Relaxed structures: amorphous SiO2/HfO2 with an oxide layer of 50% Ce and 50% La

Each slab has the added oxide between SiO2 below and HfO2 above. Learned potentials melted, quenched and relaxed it. DFT then relaxed only its middle, for up to 12 steps.

A slab (Ce4Hf24La4O110Si24), relaxed in r2SCAN:
166
Lattice="10.5 0 0 0 10.5 0 0 0 30" pbc="T T F"
O 3.967 4.629 5.334
O 3.258 1.998 5.569
O 1.226 3.705 5.625
O 4.621 7.228 5.667
Si 2.859 3.557 5.929
O 6.643 5.344 5.997
Si 5.016 5.669 6.081
O 6.356 9.007 6.331
O 9.648 1.973 6.397
O 9.304 4.615 6.377
O 8.404 7.239 6.435
O 3.869 9.921 6.386
Si 10.417 3.417 6.608
Si 4.815 8.59 6.601
O 8.76 9.915 6.558
Si 3.644 0.997 6.816
Si 8.084 5.656 6.762
Si 7.81 8.662 6.963
Si 8.967 0.831 7.346
O 5.014 1.647 7.405
O 2.965 3.715 7.54
O 4.716 5.544 7.659
O 7.546 1.38 7.904
O 2.458 1.23 7.958
O 0.539 3.223 8.126
O 4.599 8.04 8.13
O 2.336 6.853 8.314
O 8.011 5.58 8.39
Si 2.073 2.758 8.492
O 9.85 0.458 8.64
Si 6.07 1.26 8.552
Si 3.93 6.607 8.556
O 7.625 8.585 8.596
O 5.637 10.237 8.92
O 10.43 6.488 9.114
O 0.984 8.976 9.206
Si 1.208 7.424 9.32
Si 8.995 5.957 9.633
Ce 3.445 9.729 9.636
O 5.861 2.261 9.798
O 2.487 2.834 10.015
O 4.112 6.381 10.111
Si 9.465 0.647 10.188
Si 7.729 8.563 10.238
O 8.606 2.014 10.33
O 9.216 4.626 10.499
O 8.408 7.125 10.565
O 8.69 9.816 10.684
O 1.906 7.306 10.818
O 0.267 0.883 11.15
O 6.424 8.579 11.195
Si 8.641 3.344 11.266
O 3.022 10.243 11.324
Si 5.938 2.493 11.399
Si 2.932 3.331 11.51
O 2.813 4.894 11.616
Si 3.146 6.487 11.62
O 7.099 3.609 11.703
O 4.447 2.909 11.852
O 6.379 1.189 12.233
O 4.365 7.402 12.243
O 9.719 2.993 12.426
Si 0.412 1.898 12.461
O 1.878 2.583 12.492
La 0.792 8.896 12.482
Si 5.7 8.196 12.633
O 2.184 6.715 13.122
O 5.24 9.633 13.268
O 9.59 8.254 13.445
Si 6.013 0.526 13.677
O 0.226 0.91 13.687
O 6.535 7.52 13.799
O 1.593 9.518 14.545
O 7.289 0.201 14.597
O 4.982 1.368 14.581
O 3.809 5.078 14.643
Si 2.779 6.362 14.607
O 3.844 7.544 14.979
Si 0.9 0.353 15.106
La 8.373 8.4 15.142
O 1.969 1.4 15.718
La 3.857 9.72 15.664
La 3.724 3.044 15.79
O 1.68 6.282 15.787
O 7.753 6.179 15.994
Ce 5.485 6.377 15.953
O 10.211 0.482 16.188
O 8.999 2.904 16.604
O 1.588 3.7 16.615
O 5.525 4.305 16.669
Ce 7.404 1.246 16.781
O 5.429 8.222 16.869
O 2.18 9.583 17.091
O 8.113 9.749 17.123
Hf 0.462 2.129 17.279
O 5.498 0.346 17.444
Ce 8.521 4.898 17.544
Hf 1.559 5.427 17.591
O 10.334 6.476 17.997
O 3.492 5.591 18.329
O 3.772 2.893 18.353
O 6.889 3.014 18.483
O 0.027 3.822 18.462
O 6.768 5.674 18.505
O 8.751 1.15 18.834
O 1.501 1.237 18.818
Hf 5.211 4.249 18.802
O 3.538 8.216 18.797
Hf 5.328 9.345 18.76
O 7.075 8.204 18.851
O 10.479 9.073 18.987
Hf 1.989 9.689 18.951
Hf 8.53 9.653 19.058
O 3.768 0.1 19.65
O 6.734 0.031 19.866
Hf 3.265 1.971 20.015
O 1.417 5.744 19.974
Hf 10.454 7.27 20.006
O 9.024 5.69 20.149
Hf 7.209 1.938 20.154
Hf 3.47 6.804 20.162
Hf 6.947 6.811 20.248
Hf 10.488 4.152 20.376
O 5.155 5.585 20.385
O 5.232 2.793 20.539
O 5.251 8.128 20.637
O 1.729 3.132 20.743
O 1.769 8.209 20.657
O 8.714 8.232 20.713
O 8.801 3.063 20.755
O 10.491 1.702 22.349
O 10.494 6.952 22.349
O 3.496 1.703 22.353
O 6.993 1.705 22.352
O 3.495 6.953 22.352
O 6.989 6.953 22.354
O 3.497 4.23 22.544
O 6.99 4.231 22.546
O 10.495 4.228 22.544
O 3.496 9.479 22.545
O 6.992 9.481 22.543
O 10.494 9.48 22.544
Hf 1.746 3.114 22.832
Hf 5.243 3.112 22.836
Hf 8.743 3.114 22.833
Hf 1.744 8.365 22.831
Hf 5.244 8.363 22.834
Hf 8.743 8.365 22.833
Hf 3.496 0.449 23.936
Hf 6.995 0.45 23.936
Hf 10.495 0.452 23.933
Hf 3.496 5.699 23.935
Hf 6.993 5.699 23.937
Hf 10.495 5.699 23.932
O 1.74 1.745 24.306
O 5.248 1.743 24.312
O 8.746 1.744 24.308
O 1.741 6.993 24.302
O 5.244 6.992 24.31
O 8.746 6.991 24.303
O 5.242 4.549 24.367
O 8.743 4.55 24.359
O 1.747 4.551 24.359
O 1.746 9.804 24.357
O 5.245 9.8 24.363
O 8.743 9.802 24.359

A slab (Ce4Hf24La4O110Si24), relaxed in r2SCAN:
166
Lattice="10.5 0 0 0 10.5 0 0 0 30" pbc="T T F"
O 2.502 4.258 5.268
O 5.231 5.897 5.49
O 10.445 3.09 5.686
Si 3.899 4.96 5.917
O 7.493 2.953 6.112
O 7.966 6.501 6.147
O 4.702 3.563 6.245
Si 1.437 3.488 6.281
Si 9.06 3.06 6.627
Si 6.396 6.218 6.634
O 0.376 6.528 6.66
O 2.119 2.193 6.945
O 3.147 6.063 6.89
Si 6.14 3.351 6.994
Si 9.309 6.097 7.03
O 9.16 4.525 7.271
O 5.918 7.503 7.49
O 1.319 4.409 7.641
O 6.425 4.864 7.571
Si 1.668 5.991 7.58
O 9.197 1.808 7.66
O 5.834 2.175 8.064
O 5.696 10.062 8.228
O 3.481 0.656 8.31
Si 2.323 1.757 8.497
O 9.209 6.753 8.478
Si 6.169 8.598 8.649
Si 5.029 0.92 8.728
O 7.749 8.847 8.841
O 0.892 1.212 9.019
Si 9.854 1.72 9.142
O 1.892 6.64 9.06
O 2.914 2.801 9.615
Si 8.628 7.717 9.591
O 9.898 3.142 9.986
O 9.189 0.616 10.148
O 5.339 8.456 10.066
O 5.241 0.934 10.341
O 9.815 8.515 10.319
Si 1.836 6.384 10.619
O 7.702 6.898 10.64
O 0.579 5.415 10.967
O 1.985 7.954 10.988
Si 9.624 9.904 11.134
Si 2.92 2.639 11.246
O 3.187 5.769 11.218
Si 0.019 3.898 11.332
O 1.389 3.029 11.745
Ce 4.783 9.899 11.694
O 3.082 1.153 11.839
O 5.77 5.575 11.806
O 0.638 10.121 11.779
O 4.099 3.53 11.918
Si 6.804 6.801 11.98
Si 4.269 5.109 12.185
Si 1.568 8.807 12.244
O 8.631 9.666 12.362
O 6.103 8.201 12.517
O 9.555 3.915 12.607
O 2.868 9.421 12.962
O 0.643 7.784 13.091
O 7.764 6.656 13.287
O 6.318 0.143 13.607
Ce 1.492 1.078 13.655
O 3.986 5.549 13.729
Hf 7.615 8.809 13.865
O 2.442 2.669 14.361
La 8.356 4.618 14.539
Si 0.339 8.274 14.601
O 0.632 9.851 14.681
O 9.271 7.971 14.923
Si 6.849 0.81 14.997
O 6.012 4.505 15.179
Si 4.597 5.242 15.193
O 8.142 10.35 15.339
O 7.409 2.284 15.4
O 0.363 1.762 15.536
O 1.294 7.493 15.609
O 6.516 8.367 15.634
O 5.604 0.62 16.086
O 3.669 4.272 16.127
O 10.1 4.247 16.156
O 4.638 6.588 16.16
Ce 1.59 3.326 16.256
O 3.316 9.414 16.596
O 7.946 5.915 16.865
Hf 5.348 9.253 16.919
O 3.025 1.681 17.038
La 9.24 1.277 17.061
La 5.428 2.882 17.107
Ce 8.38 7.894 17.072
Hf 1.474 7.97 17.498
Si 2.921 0.181 17.566
Si 4.231 6.36 17.719
O 10.285 7.006 17.751
O 2.642 6.461 17.87
O 1.453 10.124 18.008
O 6.883 9.775 18.085
La 9.461 4.813 18.319
O 0.392 2.625 18.386
O 9.505 9.681 18.376
O 4.814 5.043 18.468
O 4.839 7.722 18.462
O 7.732 2.907 18.55
O 4.138 0.017 18.693
O 7.889 7.686 19.259
O 4.472 2.602 19.497
O 1.074 4.862 19.607
O 1.206 8.144 19.685
Hf 7.789 9.761 19.863
Hf 0.408 10.041 19.869
O 9.124 0.867 20.11
O 1.899 1.031 20.31
Hf 1.014 2.923 20.306
Hf 4.536 4.479 20.417
O 6.375 0.8 20.491
Hf 4.217 0.919 20.478
Hf 7.813 2.387 20.491
Hf 4.515 7.777 20.557
O 3.206 6.265 20.703
Hf 1.067 6.477 20.734
O 5.861 6.118 20.757
O 9.58 6.09 20.786
Hf 7.733 6.777 20.929
O 9.64 3.385 20.988
O 3.326 9.297 21.041
O 2.781 3.659 21.149
O 6.323 3.674 21.116
O 6.391 8.691 21.085
O 9.567 9.046 21.091
O 1.016 2.389 22.711
O 4.514 2.389 22.711
O 8.016 2.392 22.71
O 1.017 7.64 22.713
O 4.515 7.64 22.714
O 8.019 7.641 22.713
O 1.022 4.917 22.908
O 4.521 4.916 22.907
O 8.021 4.918 22.905
O 1.02 10.165 22.907
O 4.52 10.165 22.907
O 8.02 10.167 22.904
Hf 2.77 3.801 23.197
Hf 6.271 3.803 23.195
Hf 9.771 3.803 23.195
Hf 2.769 9.052 23.199
Hf 6.27 9.053 23.196
Hf 9.77 9.053 23.197
Hf 1.02 1.138 24.295
Hf 4.521 1.138 24.295
Hf 8.021 1.139 24.294
Hf 1.022 6.388 24.297
Hf 4.522 6.386 24.297
Hf 8.022 6.387 24.297
O 2.767 2.431 24.67
O 6.268 2.432 24.666
O 9.768 2.432 24.666
O 2.773 5.239 24.722
O 6.273 5.241 24.721
O 9.771 5.241 24.721
O 2.767 7.681 24.672
O 6.268 7.682 24.669
O 9.77 7.682 24.67
O 2.771 10.49 24.721
O 6.272 10.491 24.72
O 9.77 10.491 24.721

A slab (Ce4Hf24La4O110Si24), relaxed in r2SCAN:
166
Lattice="10.5 0 0 0 10.5 0 0 0 29" pbc="T T F"
O 4.016 4.548 5.015
O 1.372 5.433 5.134
O 9.2 5.596 5.087
O 5.059 8.904 5.095
O 6.581 5.103 5.221
O 3.246 7.139 5.194
O 7.426 7.683 5.26
O 7.062 10.428 5.333
O 5.934 2.507 5.378
O 8.515 2.015 5.482
O 2.529 9.743 5.473
Si 2.9 5.617 5.602
O 0.161 3.307 5.654
Si 5.436 4.038 5.686
Si 7.759 6.128 5.669
O 0.315 0.647 5.784
Si 0.003 4.905 5.808
Si 3.629 8.592 5.766
Si 6.535 8.962 5.761
Si 7.073 1.446 5.912
Si 9.963 1.967 6.184
Si 1.467 10.311 6.557
O 2.956 5.472 7.227
O 5.168 4.098 7.301
O 7.894 6.068 7.28
O 0.84 8.974 7.276
O 10.377 5.223 7.407
O 3.792 8.636 7.402
O 6.391 8.9 7.4
O 7.075 1.338 7.53
O 2.117 0.875 7.631
O 9.82 1.981 7.804
O 5.305 6.587 7.761
Si 4.356 5.309 8.025
O 4.625 1.343 8.11
Si 5.158 8.145 8.143
Si 9.157 5.873 8.259
Si 10.44 8.826 8.649
O 9.409 10.105 8.744
Si 3.121 1.385 8.777
Si 6.106 1.502 8.788
O 9.762 7.325 8.822
Si 9.693 1.179 9.175
O 2.714 2.892 9.189
O 8.586 4.756 9.299
O 6.425 2.949 9.492
O 4.178 5 9.585
O 5.224 8.485 9.706
O 6.402 0.314 9.843
O 0.877 9.002 9.998
O 2.949 0.365 10.096
O 0.502 1.103 10.116
O 8.725 2.11 10.087
Si 7.851 3.501 10.065
Si 3.225 3.924 10.374
O 7.821 8.44 10.404
Si 6.467 9.277 10.429
Si 1.456 10.412 10.694
O 2.065 4.886 10.971
O 3.856 3.02 11.516
O 7.677 4.064 11.572
O 10.11 5.051 11.615
La 9.413 7.721 11.865
O 6.108 9.493 12
Si 1.137 5.332 12.21
O 1.357 10.35 12.272
Si 8.848 4.564 12.588
O 1.153 6.93 12.581
La 4.275 1.164 12.741
O 8.724 9.741 12.905
Si 7.149 10.001 13.188
O 6.688 1.045 13.293
O 8.61 5.939 13.421
O 9.245 3.364 13.588
O 1.354 4.482 13.557
La 10.21 1.211 13.778
O 3.944 9.253 13.824
O 4.989 3.002 14.143
O 2.415 1.666 14.353
Ce 2.449 7.701 14.549
O 6.634 9.111 14.469
O 3.562 6.025 14.572
Ce 3.171 3.922 14.828
Si 5.102 9.317 14.99
O 8.57 1.008 15.222
Ce 6.751 2.061 15.4
O 4.974 0.381 15.46
La 9.813 5.005 15.58
O 0.936 6.828 15.904
O 1.557 9.397 16
O 4.6 8.28 16.094
O 1.14 3.508 16.171
Ce 2.821 0.779 16.26
O 8.097 3.525 16.321
O 4.05 2.708 16.556
Hf 0.824 8.068 17.514
O 9.468 7.063 17.666
O 6.44 1.964 17.861
O 3.483 10.082 17.901
O 9.84 4.556 18.014
O 6.432 7.181 18
O 2.81 7.494 17.987
O 6.452 9.699 18.039
O 2.942 4.591 18.112
O 9.838 9.548 18.063
Hf 1.121 3.451 18.16
O 6.324 4.438 18.189
Hf 4.71 8.378 18.175
O 2.305 1.847 18.427
O 10.101 2.054 18.426
Hf 8.15 3.193 18.371
Hf 4.678 3.287 18.402
Hf 8.053 8.386 18.414
O 0.924 7.066 19.443
Hf 6.378 0.596 19.5
Hf 2.796 6.023 19.527
Hf 9.803 0.425 19.552
Hf 6.325 5.873 19.595
Hf 9.791 5.893 19.559
Hf 3.031 0.448 19.656
O 4.655 1.763 19.725
O 4.591 7.009 19.721
O 8.069 1.683 19.774
O 8.117 7.045 19.914
O 1.088 4.531 20.008
O 8.139 4.485 20.015
O 8.116 9.709 20.038
O 1.166 10.133 20.024
O 4.598 4.537 20.086
O 4.678 9.684 20.051
O 2.874 0.449 21.715
O 6.377 0.448 21.713
O 9.873 0.448 21.718
O 2.875 5.697 21.704
O 6.377 5.698 21.703
O 9.875 5.697 21.702
O 2.875 3.168 21.902
O 6.372 3.169 21.903
O 9.873 3.169 21.904
O 2.875 8.422 21.907
O 6.373 8.421 21.907
O 9.875 8.421 21.908
Hf 1.125 4.283 22.184
Hf 4.624 4.282 22.187
Hf 8.123 4.284 22.185
Hf 1.125 9.536 22.2
Hf 4.625 9.534 22.197
Hf 8.124 9.535 22.198
Hf 2.874 1.699 23.297
Hf 6.374 1.697 23.296
Hf 9.873 1.701 23.299
Hf 2.874 6.944 23.29
Hf 6.373 6.944 23.29
Hf 9.874 6.943 23.29
O 1.125 0.403 23.674
O 4.628 0.4 23.671
O 8.122 0.402 23.674
O 1.124 2.844 23.714
O 4.622 2.842 23.718
O 8.122 2.844 23.715
O 1.124 5.648 23.66
O 4.625 5.648 23.66
O 8.127 5.649 23.66
O 1.124 8.089 23.718
O 4.623 8.088 23.719
O 8.122 8.089 23.718

A slab (Ce4Hf24La4O110Si24), relaxed in r2SCAN:
166
Lattice="10.5 0 0 0 10.5 0 0 0 30" pbc="T T F"
O 4.233 2.712 5.421
O 6.726 3.791 5.351
O 1.91 1.123 5.81
O 9.252 4.657 5.847
Si 5.255 3.833 6.036
O 4.84 5.424 6.015
O 0.233 6.815 6.164
O 0.331 9.541 6.186
Si 3.357 1.663 6.337
Si 7.985 3.82 6.379
O 4.16 0.255 6.565
O 8.543 8.26 6.639
O 8.288 2.269 6.697
Si 10.364 5.351 6.802
Si 10.164 8.204 6.799
Si 1.011 0.326 6.912
O 1.026 4.237 6.945
O 6.202 9.382 7.039
O 4.175 7.852 7.171
Si 4.406 6.244 7.38
Si 4.647 9.438 7.418
O 10.489 1.35 7.617
O 2.946 2.609 7.618
O 5.408 3.419 7.633
Si 7.622 9.087 7.692
O 7.623 4.59 7.769
O 3.037 5.492 7.771
Si 8.918 1.454 7.935
Si 2.288 4.052 7.946
O 8.337 10.475 8.029
O 1.908 10.267 8.136
O 9.9 5.67 8.334
O 10.433 8.205 8.413
Si 6.268 4.406 8.622
O 5.475 5.844 8.589
O 4.267 9.809 8.959
O 7.386 8.302 9.078
O 8.599 2.178 9.333
Si 10.288 6.881 9.34
Si 2.838 10.418 9.453
O 1.98 3.893 9.561
O 2.896 1.427 10.049
O 6.291 3.825 10.076
O 1.214 6.616 10.061
O 9.105 6.97 10.452
Si 1.906 2.577 10.607
Si 7.751 7.839 10.568
O 0.4 2.034 10.655
O 2.375 9.556 10.738
Si 9.293 2.344 10.806
O 6.468 7.038 11.178
Ce 2.404 5.552 11.426
O 8.904 3.712 11.471
O 8.047 9.071 11.544
O 8.697 1.097 11.689
O 3.804 7.705 11.818
O 2.401 3.291 11.972
O 4.652 5.392 12.143
Si 3.037 9.127 12.142
La 6.735 3.881 12.248
Si 5.209 6.901 12.197
Si 8.422 10.274 12.527
O 4.26 10.095 12.646
O 0.83 5.779 12.704
O 1.807 8.913 13.164
O 7.032 0.024 13.41
O 5.319 1.94 13.508
O 9.701 9.878 13.461
Si 5.376 0.326 13.567
O 5.686 7.384 13.651
O 7.948 2.912 14.003
O 7.601 5.589 14.075
Si 0.724 9.782 14.102
O 1.451 0.695 14.292
Si 0.922 5.526 14.313
La 2.642 2.599 14.598
O 0.527 3.939 14.604
O 2.463 5.874 14.648
Si 6.561 6.603 14.82
Hf 8.977 4.237 15.113
O 10.184 6.196 15.107
O 5.233 0.028 15.156
Hf 6.957 1.738 15.315
O 0.625 9.033 15.551
O 5.555 5.737 15.749
O 7.141 7.86 15.721
O 5.941 3.061 16.213
O 8.734 2.464 16.268
O 4.093 8.117 16.277
O 3.093 3.99 16.412
Hf 3.551 6.025 16.386
O 2.84 1.361 16.701
O 8.183 5.188 16.679
La 9.359 7.665 16.739
O 7.285 0.337 16.79
Hf 5.847 9.263 16.792
Ce 2.54 9.687 16.872
Hf 6.564 4.422 17.547
O 2.054 6.6 17.579
Hf 8.819 1.38 18.008
Hf 3.397 2.812 18.054
O 4.715 5.303 18.076
O 4.342 9.947 18.075
O 9.602 9.895 18.172
O 6.746 8.667 18.426
O 0.011 2.219 18.591
O 5.229 2.687 18.712
O 10.075 6.445 18.66
O 7.731 3.115 18.759
O 1.659 9.332 18.872
O 2.274 4.168 19.236
O 7.133 5.805 19.207
Hf 1.536 6.109 19.429
O 2.716 1.609 19.584
O 7.923 0.794 19.821
Hf 10.415 9.45 19.924
Ce 5.035 6.112 20.047
O 3.174 7.104 20.04
Hf 6.494 2.384 20.194
Hf 1.075 2.603 20.155
Hf 7.011 9.488 20.198
La 3.444 9.808 20.329
Ce 8.888 6.11 20.369
O 8.635 8.377 20.416
O 0.174 4.481 20.749
O 5.573 0.604 20.797
O 0.409 0.688 20.831
O 0.506 7.6 20.764
O 5.6 8.097 20.844
O 5.734 4.17 20.887
O 1.827 2.544 22.46
O 7.077 2.547 22.459
O 1.825 6.034 22.461
O 7.076 6.037 22.461
O 1.823 9.535 22.457
O 7.073 9.54 22.456
O 9.796 9.538 22.648
O 4.549 2.537 22.66
O 9.798 2.538 22.654
O 4.547 6.035 22.66
O 9.797 6.037 22.657
O 4.545 9.533 22.654
Hf 0.41 0.788 22.939
Hf 5.658 0.785 22.941
Hf 0.413 4.287 22.944
Hf 5.664 4.287 22.947
Hf 0.41 7.787 22.94
Hf 5.659 7.784 22.943
Hf 3.075 2.534 24.047
Hf 8.325 2.536 24.043
Hf 3.073 6.032 24.048
Hf 8.325 6.037 24.046
Hf 3.072 9.531 24.044
Hf 8.324 9.537 24.039
O 1.776 0.788 24.413
O 7.028 0.79 24.413
O 1.78 4.287 24.421
O 7.031 4.29 24.422
O 1.776 7.784 24.416
O 7.029 7.791 24.414
O 4.217 0.779 24.466
O 9.469 0.785 24.464
O 4.223 4.282 24.473
O 9.472 4.285 24.467
O 4.218 7.784 24.471
O 9.469 7.79 24.465

A slab (Ce4Hf24La4O110Si24), relaxed in r2SCAN:
166
Lattice="10.5 0 0 0 10.5 0 0 0 30" pbc="T T F"
O 2.177 1.953 5.23
O 4.917 3.121 5.492
O 10.025 1.533 5.648
O 7.594 2.522 5.744
O 1.139 9.95 5.75
O 7.888 10.375 5.877
Si 1.027 1.058 6.008
Si 3.613 2.255 6.003
O 4.228 0.771 6.177
Si 8.544 1.323 6.293
Si 6.32 3.353 6.329
O 6.665 4.953 6.336
O 7.317 7.693 6.274
O 0.892 7.412 6.488
O 9.104 5.886 6.609
O 3.289 8.769 6.628
O 0.946 4.78 6.831
Si 1.653 8.799 6.797
Si 7.544 6.204 6.916
Si 7.343 9.203 6.877
Si 0.102 6.146 7.138
Si 4.272 9.977 7.146
O 3.107 3.1 7.303
O 5.803 9.532 7.269
O 1.308 1.248 7.613
O 6.145 2.661 7.807
Si 2.081 4.221 7.838
O 8.712 1.345 7.937
O 3.034 5.487 8.194
O 8.376 9.32 8.157
O 1.35 9.315 8.338
O 3.615 0.023 8.531
O 7.179 6.339 8.495
Si 2.012 0.276 8.725
O 10.498 6.438 8.718
Si 8.544 0.18 9.061
Si 5.685 2.993 9.345
O 1.672 3.668 9.345
O 5.082 4.461 9.26
Si 3.992 5.61 9.459
O 4.797 6.999 9.507
Si 6.412 7.005 9.735
O 4.569 1.937 9.923
O 7.252 0.505 9.96
O 9.743 10.361 10.059
O 1.573 0.738 10.201
O 6.75 8.498 10.193
Si 0.223 6.69 10.305
O 1.653 7.517 10.443
O 6.771 3.118 10.576
Si 1.807 4.286 10.865
O 3.191 5.274 10.855
O 6.815 6.038 10.929
O 0.511 5.227 11.017
Si 6.841 9.853 11.02
O 9.587 7.421 11.129
Si 0.358 0.213 11.188
Si 4.441 1.211 11.363
O 5.347 10.347 11.473
Si 1.971 8.166 11.898
O 0.947 9.438 12.046
O 3.132 0.846 12.185
Si 6.46 3.157 12.175
O 2.096 3.406 12.178
O 3.538 8.352 12.212
O 10.113 1.085 12.313
O 5.09 2.305 12.418
O 7.714 9.788 12.364
Si 6.777 6.015 12.514
O 5.968 4.598 12.822
O 7.691 2.615 13.032
O 8.24 5.761 13.086
O 1.504 7.073 13.05
O 5.821 7.139 13.171
La 3.625 6.12 13.423
La 9.627 7.697 13.418
Hf 8.586 0.773 13.654
Hf 2.906 2.224 13.706
Ce 4.978 9.427 13.791
O 4.167 0.891 14.643
O 3.575 3.941 14.619
O 9.461 9.772 14.641
O 6.747 0.338 14.669
La 8.198 4.307 14.947
O 3.504 8.499 14.923
O 1.431 1.86 14.972
O 9.314 2.069 15.161
O 6.112 3.176 15.501
O 0.207 4.245 15.48
O 8.312 6.541 15.52
O 0.416 7.579 15.641
Si 0.242 2.626 15.744
O 5.951 8.249 15.815
Hf 5.677 1.254 16.085
O 3.75 6.122 16.12
Hf 4.639 4.22 16.329
Ce 1.402 6.035 16.454
La 10.386 9.558 16.663
Hf 4.125 8.239 16.832
Hf 7.182 7.173 16.926
O 4.421 10.261 17.111
O 6.353 5.257 17.182
O 4.196 2.558 17.265
O 0.274 2.357 17.359
O 6.979 1.302 17.591
O 2.287 7.75 17.836
O 8.788 7.944 17.93
O 9.223 4.749 18.075
O 1.732 4.85 18.117
O 1.686 0.072 18.191
O 5.522 7.781 18.339
O 9.219 0.069 18.655
Ce 3.665 0.936 18.847
Hf 0.304 3.724 18.844
Ce 7.394 4.209 18.947
Hf 7.391 0.705 19.422
O 5.516 0.008 19.621
Hf 0.366 0.554 19.561
O 9.033 2.578 19.645
O 5.931 2.731 19.619
O 1.769 2.303 19.666
Hf 2.089 7.777 19.901
Hf 9.056 7.919 19.938
O 3.421 9.306 20.029
O 0.368 9.108 20.126
O 7.639 6.291 20.158
O 0.323 6.541 20.224
Hf 5.341 8.515 20.159
O 7.455 9.14 20.216
O 3.808 6.727 20.323
O 0.342 3.99 21.052
O 3.831 4.039 21.15
O 7.352 3.982 21.29
O 0.211 1.415 21.438
O 7.424 1.436 21.41
O 3.815 1.553 21.396
Hf 2.17 3 21.624
Hf 5.519 3.008 21.622
Hf 9.094 2.99 21.711
O 2.076 7.434 22.014
O 5.577 7.433 22.008
O 9.09 7.43 22.013
Hf 0.347 5.896 22.212
Hf 3.847 5.9 22.211
Hf 7.352 5.897 22.21
O 2.096 4.911 22.709
O 5.597 4.913 22.708
O 9.096 4.907 22.718
O 2.08 10.004 22.691
O 5.586 10.006 22.679
O 9.081 10 22.693
Hf 0.326 0.603 23.238
Hf 3.828 0.605 23.228
Hf 7.329 0.605 23.239
O 2.086 1.941 23.393
O 5.585 1.941 23.395
O 9.087 1.937 23.411
Hf 2.083 8.336 23.819
Hf 5.584 8.341 23.814
Hf 9.086 8.333 23.821
O 7.337 7.088 23.949
O 0.337 7.082 23.958
O 3.837 7.086 23.951
O 0.333 9.523 24.539
O 3.839 9.527 24.531
O 7.326 9.526 24.539
